Crystal record: RbO8 (C2/m)

The starting structure is a guess, made by putting other elements into another crystal's structure, and relaxing or resizing it with learned potentials.

How was it computed?
We optimised the atoms and lattice with plane-wave PBEsol in our DFT code, keeping the symmetry. We then ran the hybrid HSE06 (our DFT code) on the result.

Computing times, on virtual CPUs of a shared AMD EPYC server
Method | k-points | One run
PBEsol (our DFT code) | 8×8×7 | 47 s on 1 CPU
TM (VASP) | 8×8×7 | not given
r2SCAN (VASP) | 8×8×7 | not given
HSE06 (our DFT code) | 8×8×7 | 73 s on 6 CPUs
One run is the wall time to compute the 9-atom cell from scratch, at fixed geometry with those k-points, plus any analysis of its bands, orbitals and charges, which differs between methods.

HSE06 tends to make a metal's bands too wide and its moments too large, so a GGA is often nearer to measurement. The density of states is a broadened average over interpolated bands, and can be 20% or more from the value at the Fermi level itself.

What does the calculation predict?
Formation energy (eV/atom): PBEsol gives −0.401
Volume per atom (Å³): PBEsol gives 13.87
Density of states at E_F (states/eV per atom): PBEsol gives 0.40, HSE06 gives 0.17
Highest phonon at Γ (cm⁻¹): PBEsol gives 1483

It has no band gap in PBEsol, and the states at the Fermi level are mainly O p. It has none in HSE06 either. r2SCAN in our DFT code has no result, as its relaxation didn't settle in 14 steps. The machine-learned potential SevenNet-l3i5 has no result, as it relaxes the parent to another structure.

What is known of its stability?
At 0 K, PBEsol finds it unstable, with imaginary vibration at the zone centre (down to 65i cm⁻¹).

Where are the atoms?
The crystal is monoclinic (C2/m). Its primitive cell in fractional coordinates:
a, b, c = 5.439, 5.439, 6.581 Å; α, β, γ = 125.46°, 125.46°, 59.55°
O 0.5542 0.3916 0.7446
O 0.6084 0.4458 0.2554
O 0.2338 0.5975 0.4426
O 0.4025 0.7662 0.5574
O 0.7601 0.0712 0.4426
O 0.9288 0.2399 0.5574
O 0.4369 0.2743 0.1365
O 0.7257 0.5631 0.8635
Rb 0.0813 0.9187 0